Relaxed crystal structures

Ag3ScO3 (P63/mmc), relaxed in r2SCAN:
{"group": "P6_3/mmc", "cell": {"a": 6.313, "c": 5.685}, "sites": [["Ag", "6g", 0.5, 0, 0], ["Sc", "2a", 0, 0, 0], ["O", "6h", 0.1453, 0.2906, 0.25]]}

Ag3ScO3 (R-3c), relaxed in r2SCAN:
{"group": "R-3c", "cell": {"a": 11.175, "c": 5.848}, "sites": [["Ag", "18d", 0.5, 0, 0], ["Sc", "6b", 0, 0, 0], ["O", "18e", 0.1383, 0, 0.25]]}

Ag3ScO3 (P-3m1), relaxed in r2SCAN:
{"group": "P-3m1", "cell": {"a": 6.412, "c": 24.036}, "sites": [["Ag", "1a", 0, 0, 0], ["Ag", "3e", 0.5, 0, 0], ["O", "2c", 0, 0, 0.0856], ["O", "6i", 0.4985, 0.5015, 0.0866], ["Sc", "2d", "1/3", "2/3", 0.1318], ["Sc", "6i", 0.8346, 0.1654, 0.1281], ["O", "2d", "2/3", "1/3", 0.17], ["O", "6i", 0.1641, 0.8359, 0.1722], ["Ag", "2d", "2/3", "1/3", 0.2535], ["Ag", "6i", 0.1472, 0.8528, 0.2634], ["O", "2d", "1/3", "2/3", 0.2943], ["O", "2d", "2/3", "1/3", 0.3382], ["Ag", "2d", "1/3", "2/3", 0.3777], ["Ag", "6i", 0.8407, 0.1593, 0.3681], ["O", "2c", 0, 0, 0.4131], ["O", "2d", "1/3", "2/3", 0.4636], ["Ag", "1b", 0, 0, 0.5], ["Ag", "3f", 0.5, 0, 0.5]]}

Ag3ScO3 (P-1), relaxed in r2SCAN:
{"group": "P-1", "cell": {"a": 5.523, "b": 3.228, "c": 57.748, "alpha": 90.72, "beta": 89.91, "gamma": 90.05}, "sites": [["Sc", "1a", 0, 0, 0], ["Sc", "1e", 0.5, 0.5, 0], ["O", "2i", 0.3337, 0.0039, 0.0177], ["O", "2i", 0.8337, 0.5039, 0.0177], ["Ag", "2i", 0.3338, 0.012, 0.0537], ["Ag", "2i", 0.8337, 0.512, 0.0537], ["O", "2i", 0.3345, 0.02, 0.0896], ["O", "2i", 0.8344, 0.52, 0.0896], ["Sc", "2i", 0.0001, 0.0241, 0.1073], ["Sc", "2i", 0.5002, 0.5241, 0.1073], ["O", "2i", 0.6659, 0.0282, 0.1251], ["O", "2i", 0.1657, 0.5282, 0.125], ["Ag", "2i", 0.6664, 0.0363, 0.161], ["Ag", "2i", 0.1674, 0.5365, 0.1609], ["O", "2i", 0.6671, 0.0444, 0.1969], ["O", "2i", 0.1699, 0.5454, 0.1969], ["Sc", "2i", 0.3325, 0.0496, 0.2144], ["Sc", "2i", 0.8373, 0.548, 0.2148], ["O", "2i", -0.0016, 0.0507, 0.2328], ["O", "2i", 0.5038, 0.5618, 0.2324], ["Ag", "2i", -0.1754, -0.0601, 0.2687], ["Ag", "2i", 0.3842, 0.4325, 0.2658], ["O", "2i", 0.1817, 0.0871, 0.2896], ["Ag", "2i", 0.4731, -0.0568, 0.311], ["Ag", "2i", -0.0426, 0.4288, 0.3115], ["O", "2i", 0.7278, 0.732, 0.3353], ["Ag", "2i", -0.0146, -0.0343, 0.3588], ["Ag", "2i", 0.484, 0.4706, 0.3588], ["O", "2i", 0.239, 0.2119, 0.3823], ["Ag", "2i", 0.493, -0.0221, 0.4058], ["Ag", "2i", -0.0076, 0.4771, 0.4058], ["O", "2i", 0.7451, 0.7401, 0.4294], ["Ag", "2i", -0.0029, -0.0106, 0.4529], ["Ag", "2i", 0.4971, 0.4897, 0.4529], ["O", "2i", 0.2486, 0.2402, 0.4765], ["Ag", "1f", 0.5, 0, 0.5], ["Ag", "1g", 0, 0.5, 0.5]]}

Ag3ScO3 (P21/m), relaxed in r2SCAN:
{"group": "P2_1/m", "cell": {"a": 7.467, "b": 3.238, "c": 8.906, "beta": 111.84}, "sites": [["Ag", "2e", 0.0987, 0.25, 0.1374], ["Ag", "2e", 0.6532, 0.25, 0.6157], ["Ag", "2e", 0.6531, 0.25, 0.9644], ["Sc", "2e", 0.1723, 0.25, 0.6474], ["O", "2e", 0.4644, 0.25, 0.7319], ["O", "2e", 0.8447, 0.25, 0.2009], ["O", "2e", 0.8612, 0.25, 0.5149]]}

Ag3ScO3 (P-1), relaxed in r2SCAN:
{"group": "P-1", "cell": {"a": 7.344, "b": 3.233, "c": 43.11, "alpha": 90.74, "beta": 93.65, "gamma": 89.98}, "sites": [["Sc", "2i", 0.111, 0.2546, 0.0272], ["Sc", "2i", 0.3341, 0.7638, 0.0815], ["Sc", "2i", 0.5558, 0.273, 0.136], ["Sc", "2i", 0.7815, 0.7815, 0.1902], ["Sc", "2i", 1.006, 0.2826, 0.2461], ["O", "2i", 0.1502, 0.7493, 0.9964], ["O", "2i", 0.3727, 0.2584, 0.0507], ["O", "2i", 0.5949, 0.7677, 0.1051], ["O", "2i", 0.8181, 0.2766, 0.1591], ["O", "2i", 0.0386, 0.7812, 0.2145], ["O", "2i", 0.265, 0.2793, 0.265], ["O", "2i", 0.0721, 0.7599, 0.058], ["O", "2i", 0.2946, 0.2691, 0.1122], ["O", "2i", 0.5157, 0.7785, 0.1667], ["O", "2i", 0.7377, 0.288, 0.2202], ["O", "2i", 0.9227, 0.7842, 0.2742], ["Ag", "2i", 0.6113, 0.2546, 0.0271], ["Ag", "2i", 0.8334, 0.7638, 0.0815], ["Ag", "2i", 0.0558, 0.273, 0.1355], ["Ag", "2i", 0.274, 0.7834, 0.1897], ["Ag", "2i", 0.4901, 0.3239, 0.2401], ["Ag", "2i", 0.6456, 0.9077, 0.2894], ["Ag", "2i", 0.3561, 0.4356, 0.3091], ["Ag", "2i", 0.9532, 0.509, 0.3181], ["O", "2i", 0.4456, 0.61, 0.3553], ["O", "2i", 0.9473, 0.2427, 0.3629], ["Ag", "2i", 0.2032, 0.9457, 0.3626], ["Ag", "2i", 0.6907, 0.9497, 0.3578], ["Ag", "2i", 0.4703, 0.4703, 0.4038], ["Ag", "2i", 0.9597, 0.4883, 0.4082], ["O", "2i", 0.4813, 0.3393, 0.4519], ["O", "2i", 0.9819, 0.7188, 0.4542], ["Ag", "2i", 0.2344, 0.0164, 0.4528], ["Ag", "2i", 0.7286, 0.016, 0.4533], ["Ag", "1g", 0, 0.5, 0.5], ["Ag", "1h", 0.5, 0.5, 0.5]]}

Ag3ScO3 (P-1), relaxed in r2SCAN:
{"group": "P-1", "cell": {"a": 5.477, "b": 3.222, "c": 11.5, "alpha": 82.08, "beta": 79.13, "gamma": 90.38}, "sites": [["Sc", "1a", 0, 0, 0], ["Sc", "1e", 0.5, 0.5, 0], ["O", "2i", 0.6229, 0.9507, 0.0942], ["O", "2i", 0.1309, 0.457, 0.0929], ["Ag", "2i", 0.6709, 0.0934, 0.2613], ["Ag", "2i", 0.2212, 0.603, 0.276], ["O", "2i", 0.827, 0.3942, 0.3826], ["Ag", "1b", 0, 0, 0.5], ["Ag", "1h", 0.5, 0.5, 0.5]]}

Ag3ScO3 (P21/m), relaxed in r2SCAN+rVV10:
{"group": "P2_1/m", "cell": {"a": 7.465, "b": 3.21, "c": 8.833, "beta": 111.57}, "sites": [["Ag", "2e", 0.1004, 0.25, 0.1372], ["Ag", "2e", 0.6518, 0.25, 0.6156], ["Ag", "2e", 0.6518, 0.25, 0.9644], ["Sc", "2e", 0.1714, 0.25, 0.6476], ["O", "2e", 0.4622, 0.25, 0.7318], ["O", "2e", 0.8462, 0.25, 0.2001], ["O", "2e", 0.8618, 0.25, 0.5165]]}

Ag3ScO3 (P-1), relaxed in r2SCAN:
{"group": "P-1", "cell": {"a": 3.204, "b": 8.573, "c": 22.211, "alpha": 96.05, "beta": 92.75, "gamma": 100.77}, "sites": [["Ag", "1a", 0, 0, 0], ["Ag", "1b", 0, 0, 0.5], ["Ag", "2i", 0.0717, 0.1568, 0.2207], ["Ag", "2i", 0.1327, 0.7922, 0.2216], ["Ag", "2i", 0.1805, 0.3671, 0.9893], ["Ag", "2i", 0.2771, 0.5464, 0.7849], ["Ag", "2i", 0.3154, 0.5653, 0.1162], ["Ag", "2i", 0.318, 0.6953, 0.9013], ["Ag", "2i", 0.3319, 0.667, 0.5001], ["Ag", "2i", 0.4861, 0.0558, 0.8801], ["Sc", "2i", 0.1563, 0.4023, 0.3596], ["Sc", "2i", 0.1819, 0.2666, 0.6405], ["Sc", "2i", 0.4882, 0.068, 0.3599], ["O", "2i", 0.0226, 0.1659, 0.3136], ["O", "2i", 0.0472, 0.0295, 0.5943], ["O", "2i", 0.0749, 0.2361, 0.8718], ["O", "2i", 0.105, 0.1252, 0.1269], ["O", "2i", 0.287, 0.6378, 0.4059], ["O", "2i", 0.3098, 0.5015, 0.6868], ["O", "2i", 0.3501, 0.8317, 0.3131], ["O", "2i", 0.3769, 0.6962, 0.5941], ["O", "2i", 0.415, 0.8303, 0.9998]]}
